Relaxed structures from a DFT study of Si(OEt)4 adsorbed on 4H-SiC(0001), with one H on each top Si atom

They can include metastable forms and reference structures, such as a clean host or a free molecule. Learned potentials proposed many of the starting structures, and made any amorphous part.

A slab (C84H58O4Si77), relaxed in r2SCAN+rVV10 with the first 57 atoms held:
223
Lattice="13.4033 0 0 -6.7016 11.6076 0 0 0 35" pbc="T T F"
H 0 0 5
H 5.291 0.611 5
H 10.582 1.222 5
H 2.469 1.833 5
H 7.76 2.444 5
H -0.353 3.055 5
H 4.938 3.666 5
H 10.229 4.277 5
H 2.116 4.887 5
H 7.407 5.498 5
H -0.705 6.109 5
H 4.585 6.72 5
H -3.527 7.331 5
H 1.764 7.942 5
H 7.054 8.553 5
H -1.058 9.164 5
H 4.233 9.775 5
H -3.88 10.386 5
H 1.411 10.997 5
C 0 0 6.098
C 5.291 0.611 6.098
C 10.582 1.222 6.098
C 2.469 1.833 6.098
C 7.76 2.444 6.098
C -0.353 3.055 6.098
C 4.938 3.666 6.098
C 10.229 4.277 6.098
C 2.116 4.887 6.098
C 7.407 5.498 6.098
C -0.705 6.109 6.098
C 4.585 6.72 6.098
C -3.527 7.331 6.098
C 1.764 7.942 6.098
C 7.054 8.553 6.098
C -1.058 9.164 6.098
C 4.233 9.775 6.098
C -3.88 10.386 6.098
C 1.411 10.997 6.098
Si 3.527 0.407 6.729
Si 8.818 1.018 6.729
Si 0.705 1.629 6.729
Si 5.996 2.24 6.729
Si 11.287 2.851 6.729
Si 3.175 3.462 6.729
Si 8.465 4.073 6.729
Si 0.353 4.684 6.729
Si 5.644 5.295 6.729
Si -2.469 5.906 6.729
Si 2.822 6.517 6.729
Si 8.113 7.128 6.729
Si 0 7.738 6.729
Si 5.291 8.349 6.729
Si -2.822 8.96 6.729
Si 2.469 9.571 6.729
Si -5.644 10.182 6.729
Si -0.353 10.793 6.729
Si 4.938 11.404 6.729
C 3.527 0.407 8.617
C 8.818 1.018 8.617
C 0.705 1.629 8.617
C 5.996 2.24 8.617
C 11.287 2.851 8.617
C 3.175 3.462 8.617
C 8.465 4.073 8.617
C 0.353 4.684 8.617
C 5.644 5.295 8.617
C -2.469 5.906 8.617
C 2.822 6.517 8.617
C 8.112 7.128 8.617
C 0 7.738 8.617
C 5.291 8.349 8.617
C -2.822 8.96 8.617
C 2.469 9.571 8.617
C -5.644 10.182 8.617
C -0.353 10.793 8.617
C 4.938 11.404 8.617
Si 0 0 9.245
Si 5.291 0.611 9.246
Si 10.581 1.222 9.246
Si 2.469 1.833 9.245
Si 7.76 2.444 9.246
Si -0.353 3.055 9.245
Si 4.938 3.666 9.245
Si 10.229 4.277 9.245
Si 2.116 4.887 9.245
Si 7.407 5.498 9.246
Si -0.706 6.109 9.245
Si 4.585 6.72 9.245
Si -3.527 7.331 9.246
Si 1.764 7.942 9.245
Si 7.054 8.553 9.246
Si -1.058 9.164 9.245
Si 4.232 9.775 9.246
Si -3.88 10.386 9.246
Si 1.411 10.997 9.246
C 0 0 11.129
C 5.291 0.611 11.129
C 10.581 1.222 11.13
C 2.469 1.833 11.129
C 7.76 2.444 11.13
C -0.353 3.054 11.129
C 4.938 3.665 11.128
C 10.228 4.276 11.129
C 2.116 4.887 11.127
C 7.407 5.498 11.129
C -0.706 6.109 11.128
C 4.585 6.72 11.129
C -3.528 7.331 11.129
C 1.764 7.942 11.128
C 7.054 8.553 11.129
C -1.058 9.164 11.129
C 4.232 9.775 11.129
C -3.88 10.386 11.129
C 1.411 10.997 11.129
Si 1.763 0.204 11.763
Si 7.054 0.814 11.764
Si 12.345 1.426 11.763
Si 4.233 2.037 11.763
Si 9.523 2.647 11.764
Si 1.411 3.259 11.763
Si 6.701 3.869 11.764
Si -1.411 4.48 11.762
Si 3.879 5.09 11.762
Si 9.17 5.702 11.764
Si 1.058 6.313 11.762
Si 6.349 6.924 11.763
Si -1.764 7.535 11.763
Si 3.526 8.146 11.764
Si -4.585 8.756 11.764
Si 0.705 9.367 11.764
Si 5.996 9.978 11.764
Si -2.116 10.589 11.764
Si 3.174 11.2 11.764
C 1.763 0.203 13.655
C 7.054 0.815 13.657
C 12.345 1.425 13.656
C 4.233 2.037 13.655
C 9.523 2.647 13.657
C 1.411 3.26 13.656
C 6.701 3.869 13.657
C -1.411 4.48 13.653
C 3.879 5.09 13.651
C 9.17 5.702 13.657
C 1.058 6.313 13.651
C 6.349 6.924 13.655
C -1.764 7.535 13.654
C 3.526 8.145 13.656
C -4.585 8.756 13.658
C 0.705 9.368 13.655
C 5.996 9.979 13.657
C -2.117 10.589 13.657
C 3.174 11.2 13.657
Si 0 0 14.272
Si 5.29 0.611 14.273
Si 10.582 1.222 14.273
Si 2.469 1.834 14.268
Si 7.759 2.444 14.273
Si -0.353 3.056 14.269
Si 4.936 3.667 14.273
Si 10.23 4.277 14.271
Si 2.116 4.891 14.275
Si 7.406 5.499 14.273
Si -0.703 6.109 14.269
Si 4.584 6.718 14.27
Si -3.526 7.331 14.272
Si 1.761 7.941 14.276
Si 7.054 8.552 14.272
Si -1.058 9.163 14.272
Si 4.232 9.773 14.272
Si -3.88 10.386 14.272
Si 1.41 10.995 14.273
H 0.003 0.002 15.763
H 5.287 0.613 15.764
H 10.583 1.223 15.764
H 2.472 1.829 15.757
H 7.76 2.444 15.764
H -0.357 3.054 15.761
H 4.934 3.668 15.763
H 10.231 4.278 15.763
H 2.119 4.902 15.763
H 7.406 5.501 15.764
H -0.701 6.106 15.755
H 4.582 6.705 15.757
H -3.522 7.329 15.764
H 1.753 7.939 15.765
H 7.053 8.552 15.763
H -1.058 9.162 15.763
H 4.235 9.774 15.763
H -3.881 10.389 15.763
H 1.411 10.994 15.764
H 3.448 7.933 17.446
H 1.355 3.294 17.577
H -1.217 4.698 17.658
H 3.097 3.511 17.808
H 5.762 6.995 17.77
H -1.028 7.202 17.76
H 2.442 1.123 18.14
O 0.79 6.405 18.175
C 2.162 3.247 18.318
C 3.79 7.557 18.417
H 5.635 8.658 18.367
C -0.586 6.566 18.53
C 5.294 7.632 18.523
C -1.308 5.237 18.604
O 3.373 6.197 18.556
H -2.369 5.394 18.808
C 2.251 1.864 18.919
Si 1.922 5.803 19.177
H 3.32 8.174 19.193
H 1.318 1.605 19.421
O 1.9 4.189 19.356
H -0.893 4.61 19.396
H -0.653 7.096 19.485
H 5.628 7.299 19.508
H 3.061 1.816 19.649
O 1.632 6.439 20.645
H 4.172 5.57 21.211
H 1.895 4.854 21.943
C 2.145 5.917 21.871
H 3.895 7.176 21.904
C 3.641 6.118 21.992
H 1.62 6.444 22.671
H 3.992 5.759 22.962

A slab (C84H58O4Si77), relaxed in r2SCAN+rVV10 with the first 57 atoms held:
223
Lattice="13.4033 0 0 -6.7016 11.6076 0 0 0 35" pbc="T T F"
H 0 0 5
H 5.291 0.611 5
H 10.582 1.222 5
H 2.469 1.833 5
H 7.76 2.444 5
H -0.353 3.055 5
H 4.938 3.666 5
H 10.229 4.277 5
H 2.116 4.887 5
H 7.407 5.498 5
H -0.705 6.109 5
H 4.585 6.72 5
H -3.527 7.331 5
H 1.764 7.942 5
H 7.054 8.553 5
H -1.058 9.164 5
H 4.233 9.775 5
H -3.88 10.386 5
H 1.411 10.997 5
C 0 0 6.098
C 5.291 0.611 6.098
C 10.582 1.222 6.098
C 2.469 1.833 6.098
C 7.76 2.444 6.098
C -0.353 3.055 6.098
C 4.938 3.666 6.098
C 10.229 4.277 6.098
C 2.116 4.887 6.098
C 7.407 5.498 6.098
C -0.705 6.109 6.098
C 4.585 6.72 6.098
C -3.527 7.331 6.098
C 1.764 7.942 6.098
C 7.054 8.553 6.098
C -1.058 9.164 6.098
C 4.233 9.775 6.098
C -3.88 10.386 6.098
C 1.411 10.997 6.098
Si 3.527 0.407 6.729
Si 8.818 1.018 6.729
Si 0.705 1.629 6.729
Si 5.996 2.24 6.729
Si 11.287 2.851 6.729
Si 3.175 3.462 6.729
Si 8.465 4.073 6.729
Si 0.353 4.684 6.729
Si 5.644 5.295 6.729
Si -2.469 5.906 6.729
Si 2.822 6.517 6.729
Si 8.113 7.128 6.729
Si 0 7.738 6.729
Si 5.291 8.349 6.729
Si -2.822 8.96 6.729
Si 2.469 9.571 6.729
Si -5.644 10.182 6.729
Si -0.353 10.793 6.729
Si 4.938 11.404 6.729
C 3.527 0.407 8.617
C 8.818 1.018 8.617
C 0.705 1.629 8.617
C 5.996 2.24 8.617
C 11.287 2.851 8.617
C 3.174 3.462 8.617
C 8.465 4.073 8.617
C 0.352 4.684 8.617
C 5.644 5.295 8.617
C -2.47 5.906 8.617
C 2.821 6.517 8.617
C 8.112 7.128 8.617
C -0.001 7.738 8.617
C 5.291 8.349 8.617
C -2.822 8.96 8.617
C 2.469 9.571 8.617
C -5.644 10.182 8.617
C -0.353 10.793 8.617
C 4.938 11.404 8.617
Si 0 0 9.246
Si 5.291 0.611 9.245
Si 10.581 1.222 9.246
Si 2.469 1.833 9.245
Si 7.76 2.444 9.245
Si -0.353 3.055 9.245
Si 4.938 3.666 9.245
Si 10.228 4.277 9.246
Si 2.116 4.888 9.245
Si 7.407 5.498 9.246
Si -0.706 6.109 9.246
Si 4.585 6.72 9.245
Si -3.527 7.331 9.246
Si 1.763 7.942 9.245
Si 7.054 8.553 9.246
Si -1.059 9.164 9.246
Si 4.232 9.775 9.245
Si -3.88 10.386 9.246
Si 1.411 10.996 9.245
C -0.001 0 11.129
C 5.29 0.611 11.129
C 10.581 1.222 11.13
C 2.469 1.832 11.129
C 7.759 2.443 11.129
C -0.353 3.055 11.129
C 4.938 3.665 11.129
C 10.228 4.276 11.13
C 2.116 4.887 11.128
C 7.407 5.498 11.129
C -0.706 6.109 11.129
C 4.585 6.72 11.128
C -3.528 7.331 11.13
C 1.762 7.942 11.127
C 7.054 8.553 11.129
C -1.059 9.164 11.129
C 4.232 9.775 11.128
C -3.88 10.386 11.13
C 1.41 10.996 11.129
Si 1.763 0.204 11.764
Si 7.054 0.814 11.764
Si 12.345 1.426 11.764
Si 4.232 2.036 11.762
Si 9.523 2.647 11.764
Si 1.41 3.258 11.763
Si 6.701 3.869 11.763
Si -1.411 4.48 11.764
Si 3.88 5.091 11.763
Si 9.17 5.702 11.764
Si 1.058 6.313 11.763
Si 6.348 6.924 11.764
Si -1.764 7.535 11.764
Si 3.526 8.146 11.762
Si -4.586 8.757 11.765
Si 0.705 9.367 11.764
Si 5.996 9.978 11.763
Si -2.117 10.589 11.764
Si 3.174 11.2 11.763
C 1.763 0.203 13.657
C 7.054 0.815 13.656
C 12.345 1.426 13.657
C 4.232 2.036 13.654
C 9.523 2.647 13.657
C 1.41 3.258 13.654
C 6.701 3.869 13.656
C -1.412 4.48 13.657
C 3.88 5.091 13.655
C 9.17 5.702 13.657
C 1.057 6.312 13.654
C 6.348 6.924 13.655
C -1.764 7.535 13.656
C 3.525 8.146 13.65
C -4.586 8.756 13.657
C 0.705 9.367 13.656
C 5.996 9.978 13.655
C -2.117 10.589 13.657
C 3.174 11.2 13.656
Si 5.29 0.611 14.272
Si 10.581 1.221 14.273
Si 2.468 1.833 14.271
Si 7.759 2.443 14.271
Si -0.352 3.055 14.272
Si 4.936 3.665 14.268
Si 10.228 4.276 14.273
Si 2.117 4.888 14.271
Si 7.405 5.499 14.271
Si -0.705 6.11 14.271
Si 4.582 6.723 14.273
Si -3.528 7.331 14.273
Si 1.764 7.941 14.276
Si 7.053 8.553 14.274
Si -1.058 9.164 14.273
Si 4.232 9.772 14.27
Si -3.881 10.385 14.273
Si 1.411 10.996 14.271
Si 6.7 11.606 14.272
H 5.29 0.614 15.763
H 10.581 1.22 15.764
H 2.469 1.835 15.762
H 7.758 2.444 15.763
H -0.348 3.058 15.764
H 4.936 3.655 15.76
H 10.227 4.276 15.764
H 2.122 4.886 15.757
H 7.404 5.498 15.762
H -0.707 6.111 15.761
H 4.576 6.738 15.76
H -3.528 7.33 15.764
H 1.762 7.933 15.764
H 7.051 8.552 15.765
H -1.057 9.164 15.764
H 4.235 9.764 15.757
H -3.881 10.386 15.764
H 1.411 10.999 15.762
H 6.699 11.606 15.764
H 4.857 5.218 17.511
H 2.53 9.407 17.451
H 0.628 5.229 17.631
H 2.616 3.697 17.802
H 4.618 10.755 17.856
H 7.009 4.078 18.022
H 6.084 6.391 18.008
O 2.242 6.334 18.163
H 9.866 0.001 18.399
C 5.478 5.545 18.353
C 2.999 9.466 18.438
C 1.322 5.285 18.474
O 3.866 8.34 18.604
C 3.8 10.738 18.578
C 2.015 3.955 18.678
H 1.276 3.165 18.832
C 6.353 4.411 18.829
H 5.742 3.566 19.15
Si 3.338 6.926 19.209
H 2.197 9.433 19.186
H 0.748 5.562 19.364
O 4.639 5.975 19.424
H 2.674 3.985 19.548
H 4.227 10.817 19.579
H 6.971 4.73 19.669
O 2.598 7.057 20.649
H 4.728 8.655 21.307
C 3.268 7.18 21.904
H 3.219 9.335 21.94
H 3.999 6.371 22.004
C 3.944 8.527 22.056
H 2.504 7.044 22.672
H 4.398 8.611 23.045

A slab (C84H58O4Si77), relaxed in r2SCAN+rVV10 with the first 57 atoms held:
223
Lattice="13.4033 0 0 -6.7016 11.6076 0 0 0 35" pbc="T T F"
H 0 0 5
H 5.291 0.611 5
H 10.582 1.222 5
H 2.469 1.833 5
H 7.76 2.444 5
H -0.353 3.055 5
H 4.938 3.666 5
H 10.229 4.277 5
H 2.116 4.887 5
H 7.407 5.498 5
H -0.705 6.109 5
H 4.585 6.72 5
H -3.527 7.331 5
H 1.764 7.942 5
H 7.054 8.553 5
H -1.058 9.164 5
H 4.233 9.775 5
H -3.88 10.386 5
H 1.411 10.997 5
C 0 0 6.098
C 5.291 0.611 6.098
C 10.582 1.222 6.098
C 2.469 1.833 6.098
C 7.76 2.444 6.098
C -0.353 3.055 6.098
C 4.938 3.666 6.098
C 10.229 4.277 6.098
C 2.116 4.887 6.098
C 7.407 5.498 6.098
C -0.705 6.109 6.098
C 4.585 6.72 6.098
C -3.527 7.331 6.098
C 1.764 7.942 6.098
C 7.054 8.553 6.098
C -1.058 9.164 6.098
C 4.233 9.775 6.098
C -3.88 10.386 6.098
C 1.411 10.997 6.098
Si 3.527 0.407 6.729
Si 8.818 1.018 6.729
Si 0.705 1.629 6.729
Si 5.996 2.24 6.729
Si 11.287 2.851 6.729
Si 3.175 3.462 6.729
Si 8.465 4.073 6.729
Si 0.353 4.684 6.729
Si 5.644 5.295 6.729
Si -2.469 5.906 6.729
Si 2.822 6.517 6.729
Si 8.113 7.128 6.729
Si 0 7.738 6.729
Si 5.291 8.349 6.729
Si -2.822 8.96 6.729
Si 2.469 9.571 6.729
Si -5.644 10.182 6.729
Si -0.353 10.793 6.729
Si 4.938 11.404 6.729
C 3.527 0.407 8.617
C 8.818 1.018 8.617
C 0.705 1.629 8.617
C 5.996 2.24 8.617
C 11.287 2.851 8.617
C 3.175 3.462 8.617
C 8.465 4.073 8.617
C 0.353 4.684 8.617
C 5.644 5.295 8.617
C -2.469 5.906 8.617
C 2.822 6.517 8.617
C 8.113 7.128 8.617
C 0 7.739 8.617
C 5.291 8.35 8.617
C -2.822 8.96 8.617
C 2.469 9.572 8.617
C -5.644 10.182 8.617
C -0.353 10.793 8.617
C 4.938 11.404 8.617
Si 0 0 9.245
Si 5.291 0.611 9.246
Si 10.582 1.222 9.245
Si 2.469 1.833 9.245
Si 7.76 2.444 9.245
Si -0.353 3.055 9.245
Si 4.938 3.666 9.245
Si 10.229 4.277 9.246
Si 2.116 4.888 9.245
Si 7.407 5.499 9.246
Si -0.706 6.109 9.245
Si 4.585 6.72 9.245
Si -3.527 7.331 9.246
Si 1.764 7.942 9.245
Si 7.054 8.553 9.246
Si -1.058 9.164 9.246
Si 4.233 9.775 9.245
Si -3.88 10.386 9.246
Si 1.411 10.997 9.246
C 0 0 11.129
C 5.291 0.611 11.129
C 10.581 1.222 11.129
C 2.469 1.833 11.129
C 7.76 2.444 11.129
C -0.352 3.055 11.129
C 4.938 3.666 11.129
C 10.229 4.277 11.129
C 2.116 4.888 11.128
C 7.407 5.499 11.129
C -0.706 6.11 11.128
C 4.586 6.72 11.129
C -3.527 7.331 11.13
C 1.764 7.942 11.128
C 7.054 8.553 11.13
C -1.058 9.164 11.129
C 4.233 9.775 11.129
C -3.88 10.386 11.13
C 1.411 10.997 11.129
Si 1.764 0.204 11.763
Si 7.054 0.815 11.764
Si 12.345 1.426 11.763
Si 4.232 2.037 11.763
Si 9.524 2.648 11.764
Si 1.411 3.259 11.763
Si 6.702 3.87 11.763
Si -1.411 4.481 11.763
Si 3.879 5.092 11.763
Si 9.171 5.702 11.765
Si 1.057 6.313 11.762
Si 6.349 6.924 11.765
Si -1.763 7.535 11.764
Si 3.528 8.146 11.763
Si -4.585 8.757 11.765
Si 0.706 9.368 11.763
Si 5.996 9.979 11.764
Si -2.116 10.59 11.764
Si 3.175 11.201 11.764
C 1.764 0.204 13.656
C 7.054 0.815 13.656
C 12.345 1.426 13.654
C 4.233 2.037 13.656
C 9.524 2.648 13.657
C 1.412 3.26 13.655
C 6.702 3.87 13.655
C -1.411 4.481 13.654
C 3.879 5.092 13.655
C 9.171 5.702 13.658
C 1.057 6.314 13.651
C 6.349 6.924 13.657
C -1.763 7.535 13.656
C 3.528 8.146 13.654
C -4.585 8.757 13.657
C 0.706 9.368 13.655
C 5.996 9.979 13.657
C -2.116 10.59 13.657
C 3.175 11.201 13.657
Si 0 0.001 14.271
Si 5.291 0.612 14.272
Si 10.583 1.223 14.272
Si 2.468 1.834 14.27
Si 7.76 2.444 14.272
Si -0.352 3.056 14.27
Si 4.938 3.667 14.268
Si 10.231 4.277 14.272
Si 2.114 4.891 14.274
Si 7.407 5.499 14.273
Si -0.705 6.109 14.276
Si 4.584 6.72 14.274
Si -3.526 7.332 14.274
Si 1.764 7.94 14.268
Si 7.054 8.553 14.273
Si -1.057 9.163 14.271
Si 4.232 9.774 14.272
Si -3.88 10.386 14.273
Si 1.411 10.996 14.272
H -0.001 0.003 15.762
H 5.291 0.614 15.764
H 10.587 1.224 15.764
H 2.47 1.829 15.761
H 7.757 2.445 15.763
H -0.35 3.055 15.756
H 4.942 3.668 15.758
H 10.231 4.276 15.763
H 2.105 4.904 15.761
H 7.405 5.496 15.764
H -0.705 6.104 15.765
H 4.581 6.72 15.765
H -3.525 7.332 15.764
H 1.771 7.933 15.755
H 7.054 8.554 15.764
H -1.055 9.165 15.763
H 4.23 9.773 15.763
H -3.881 10.388 15.764
H 1.411 10.996 15.763
H 2.861 3.555 17.478
H 0.229 7.559 17.491
H 0.589 1.923 17.699
H -1.458 3.382 17.774
H 2.23 9.061 17.788
H 5.084 2.539 17.98
H 4.023 4.795 17.973
O 0.161 4.522 18.212
C 3.468 3.914 18.318
H 0.742 9.818 18.378
C 0.733 7.671 18.457
C 1.445 8.999 18.544
C 0.065 2.121 18.636
C -0.694 3.428 18.555
O 1.685 6.613 18.605
H -0.625 1.295 18.824
C 4.406 2.828 18.786
H 3.843 1.946 19.097
Si 1.259 5.169 19.223
H -0.033 7.596 19.239
H 0.801 2.146 19.442
O 2.614 4.291 19.397
H -1.195 3.644 19.504
H 1.905 9.127 19.525
H 5.001 3.175 19.632
O 0.563 5.26 20.688
H 2.58 7.031 21.254
C 1.272 5.444 21.914
H 1.047 7.588 21.944
H 2.07 4.698 21.985
C 1.84 6.843 22.034
H 0.555 5.251 22.714
H 2.325 6.971 23.004

A slab (C84H58O4Si77), relaxed in r2SCAN+rVV10 with the first 57 atoms held:
223
Lattice="13.4033 0 0 -6.7016 11.6076 0 0 0 35" pbc="T T F"
H 0 0 5
H 5.291 0.611 5
H 10.582 1.222 5
H 2.469 1.833 5
H 7.76 2.444 5
H -0.353 3.055 5
H 4.938 3.666 5
H 10.229 4.277 5
H 2.116 4.887 5
H 7.407 5.498 5
H -0.705 6.109 5
H 4.585 6.72 5
H -3.527 7.331 5
H 1.764 7.942 5
H 7.054 8.553 5
H -1.058 9.164 5
H 4.233 9.775 5
H -3.88 10.386 5
H 1.411 10.997 5
C 0 0 6.098
C 5.291 0.611 6.098
C 10.582 1.222 6.098
C 2.469 1.833 6.098
C 7.76 2.444 6.098
C -0.353 3.055 6.098
C 4.938 3.666 6.098
C 10.229 4.277 6.098
C 2.116 4.887 6.098
C 7.407 5.498 6.098
C -0.705 6.109 6.098
C 4.585 6.72 6.098
C -3.527 7.331 6.098
C 1.764 7.942 6.098
C 7.054 8.553 6.098
C -1.058 9.164 6.098
C 4.233 9.775 6.098
C -3.88 10.386 6.098
C 1.411 10.997 6.098
Si 3.527 0.407 6.729
Si 8.818 1.018 6.729
Si 0.705 1.629 6.729
Si 5.996 2.24 6.729
Si 11.287 2.851 6.729
Si 3.175 3.462 6.729
Si 8.465 4.073 6.729
Si 0.353 4.684 6.729
Si 5.644 5.295 6.729
Si -2.469 5.906 6.729
Si 2.822 6.517 6.729
Si 8.113 7.128 6.729
Si 0 7.738 6.729
Si 5.291 8.349 6.729
Si -2.822 8.96 6.729
Si 2.469 9.571 6.729
Si -5.644 10.182 6.729
Si -0.353 10.793 6.729
Si 4.938 11.404 6.729
C 3.527 0.407 8.617
C 8.818 1.018 8.617
C 0.705 1.629 8.617
C 5.996 2.24 8.617
C 11.287 2.851 8.617
C 3.174 3.462 8.617
C 8.465 4.073 8.617
C 0.352 4.684 8.617
C 5.643 5.295 8.617
C -2.469 5.906 8.617
C 2.822 6.517 8.617
C 8.113 7.128 8.617
C 0 7.739 8.617
C 5.291 8.35 8.617
C -2.822 8.96 8.617
C 2.469 9.571 8.617
C -5.644 10.182 8.617
C -0.353 10.793 8.617
C 4.938 11.404 8.617
Si 0 0 9.246
Si 5.29 0.611 9.246
Si 10.581 1.222 9.246
Si 2.469 1.833 9.245
Si 7.76 2.444 9.245
Si -0.353 3.055 9.245
Si 4.938 3.666 9.245
Si 10.229 4.277 9.245
Si 2.116 4.888 9.245
Si 7.407 5.498 9.245
Si -0.706 6.109 9.245
Si 4.585 6.72 9.245
Si -3.527 7.331 9.246
Si 1.763 7.942 9.245
Si 7.054 8.553 9.245
Si -1.058 9.164 9.245
Si 4.233 9.775 9.245
Si -3.88 10.386 9.246
Si 1.411 10.997 9.246
C 0 0 11.129
C 5.29 0.611 11.129
C 10.581 1.222 11.129
C 2.469 1.833 11.129
C 7.76 2.444 11.129
C -0.353 3.055 11.129
C 4.938 3.665 11.128
C 10.228 4.277 11.129
C 2.116 4.888 11.128
C 7.407 5.499 11.128
C -0.706 6.109 11.129
C 4.585 6.721 11.127
C -3.528 7.332 11.129
C 1.763 7.942 11.128
C 7.054 8.554 11.129
C -1.058 9.164 11.129
C 4.233 9.776 11.128
C -3.88 10.386 11.129
C 1.411 10.997 11.129
Si 1.763 0.204 11.764
Si 7.054 0.815 11.763
Si 12.345 1.426 11.764
Si 4.232 2.037 11.764
Si 9.523 2.648 11.764
Si 1.411 3.259 11.764
Si 6.701 3.869 11.762
Si -1.411 4.48 11.763
Si 3.88 5.091 11.762
Si 9.17 5.702 11.763
Si 1.059 6.313 11.764
Si 6.349 6.924 11.762
Si -1.764 7.535 11.763
Si 3.526 8.146 11.761
Si -4.586 8.757 11.764
Si 0.705 9.368 11.764
Si 5.996 9.979 11.764
Si -2.117 10.59 11.764
Si 3.174 11.201 11.764
C 1.763 0.204 13.655
C 7.054 0.815 13.656
C 12.345 1.426 13.656
C 4.231 2.037 13.656
C 9.523 2.648 13.656
C 1.411 3.26 13.655
C 6.701 3.869 13.653
C -1.411 4.48 13.655
C 3.88 5.092 13.651
C 9.17 5.702 13.656
C 1.059 6.313 13.655
C 6.349 6.924 13.654
C -1.764 7.535 13.656
C 3.526 8.147 13.651
C -4.586 8.757 13.658
C 0.705 9.368 13.656
C 5.996 9.979 13.656
C -2.116 10.589 13.656
C 3.174 11.201 13.657
Si 0 0 14.273
Si 5.29 0.612 14.271
Si 10.582 1.222 14.273
Si 2.467 1.835 14.275
Si 7.759 2.445 14.271
Si -0.352 3.056 14.272
Si 4.937 3.667 14.272
Si 10.229 4.277 14.272
Si 2.119 4.888 14.276
Si 7.406 5.498 14.269
Si -0.705 6.109 14.269
Si 4.583 6.721 14.267
Si -3.527 7.331 14.272
Si 1.764 7.941 14.272
Si 7.053 8.552 14.271
Si -1.058 9.164 14.272
Si 4.232 9.774 14.272
Si -3.88 10.388 14.272
Si 1.41 10.997 14.273
H 0.001 0 15.763
H 5.293 0.609 15.761
H 10.581 1.223 15.763
H 2.457 1.837 15.762
H 7.758 2.446 15.762
H -0.353 3.057 15.763
H 4.936 3.668 15.76
H 10.23 4.279 15.763
H 2.133 4.891 15.764
H 7.405 5.495 15.761
H -0.709 6.107 15.758
H 4.577 6.731 15.753
H -3.527 7.33 15.764
H 1.77 7.941 15.762
H 7.051 8.549 15.763
H -1.058 9.162 15.764
H 4.231 9.77 15.762
H -3.879 10.39 15.763
H 1.409 10.998 15.764
H 0.65 4.785 17.513
H 5.411 5.284 17.514
H 3.68 1.282 17.613
H 5.893 2.476 17.664
H 0.418 7.271 17.798
O 3.352 3.21 18.147
H 7.313 6.783 18.111
H 4.827 6.819 18.173
C 3.952 1.945 18.438
C 5.379 5.904 18.419
H -0.996 6.409 18.426
C 0.83 5.273 18.477
C 5.458 2.04 18.566
O 2.229 5.532 18.61
C 0.074 6.578 18.568
H 5.886 1.044 18.704
C 6.778 6.226 18.884
H 7.332 5.31 19.096
Si 3.273 4.439 19.21
H 0.501 4.583 19.264
H 3.512 1.539 19.355
H 5.743 2.66 19.418
O 4.686 5.205 19.453
H 0.227 7.044 19.543
H 6.75 6.831 19.791
O 2.824 3.807 20.637
H 2.226 6.4 21.312
C 2.971 4.459 21.899
H 0.983 5.293 21.917
H 4.007 4.795 22.013
C 2.015 5.624 22.05
H 2.775 3.701 22.66
H 2.11 6.063 23.045

The free adsorbate (C8H20O4Si), relaxed in r2SCAN+rVV10:
33
C8H20O4Si
Si -0.224 0.264 -0.054
C -3.422 -0.321 -0.983
C -2.714 1.005 -0.797
O -1.317 0.899 -1.072
H -3.041 -1.066 -0.281
H -3.273 -0.694 -1.997
H -4.494 -0.205 -0.812
H -2.858 1.381 0.221
H -3.109 1.751 -1.49
C 1.441 0.741 2.819
C -0.009 0.343 2.64
O -0.551 0.856 1.422
H 1.815 0.381 3.779
H 2.061 0.318 2.027
H 1.544 1.827 2.794
H -0.115 -0.747 2.653
H -0.623 0.752 3.445
C -0.04 -3.659 -0.535
C 0.072 -2.231 -1.011
O -0.256 -1.356 0.07
H 0.645 -3.839 0.294
H -1.054 -3.872 -0.196
H 0.207 -4.349 -1.345
H 1.087 -2.012 -1.357
H -0.614 -2.048 -1.846
C 3.108 2.046 -1.188
C 1.622 2.002 -0.926
O 1.243 0.656 -0.636
H 3.366 1.399 -2.027
H 3.422 3.064 -1.426
H 3.662 1.709 -0.312
H 1.362 2.649 -0.079
H 1.06 2.353 -1.797
